Relaxed structures from a DFT study of the 180° domain wall on (010) in polar orthorhombic (Pca21) HfO2

They can include metastable forms and reference structures, such as a clean host or a free molecule. Learned potentials proposed many of the starting structures, and made any amorphous part.

The unit cell (HfO2), relaxed in r2SCAN+rVV10:
{"group": "Pca2_1", "cell": {"a": 5.388, "b": 5.018, "c": 5.007}, "sites": [["Hf", "4a", 0.0337, 0.7666, 0.9955], ["O", "4a", 0.1334, 0.5681, 0.6358], ["O", "4a", 0.2251, 0.0364, 0.2487]]}

The unit cell (HfO2), relaxed in LDA:
{"group": "Pca2_1", "cell": {"a": 5.338, "b": 4.977, "c": 4.952}, "sites": [["Hf", "4a", 0.0338, 0.7676, 0.9977], ["O", "4a", 0.1325, 0.5708, 0.6344], ["O", "4a", 0.2292, 0.039, 0.2479]]}

The unit cell (HfO2), relaxed in HSE06:
{"group": "Pca2_1", "cell": {"a": 5.402, "b": 5.034, "c": 5.034}, "sites": [["Hf", "4a", 0.0345, 0.7651, 0.9916], ["O", "4a", 0.1366, 0.563, 0.6402], ["O", "4a", 0.2195, 0.0312, 0.2481]]}

The unit cell (HfO2), relaxed in r2SCAN:
{"group": "Pca2_1", "cell": {"a": 5.404, "b": 5.03, "c": 5.028}, "sites": [["Hf", "4a", 0.0339, 0.7656, 0.9933], ["O", "4a", 0.1352, 0.5647, 0.6387], ["O", "4a", 0.2209, 0.0333, 0.2481]]}

The unit cell (HfO2), relaxed in PBEsol:
{"group": "Pca2_1", "cell": {"a": 5.385, "b": 5.018, "c": 5.003}, "sites": [["Hf", "4a", 0.0339, 0.7666, 0.9957], ["O", "4a", 0.1339, 0.5679, 0.6367], ["O", "4a", 0.2252, 0.0364, 0.2476]]}
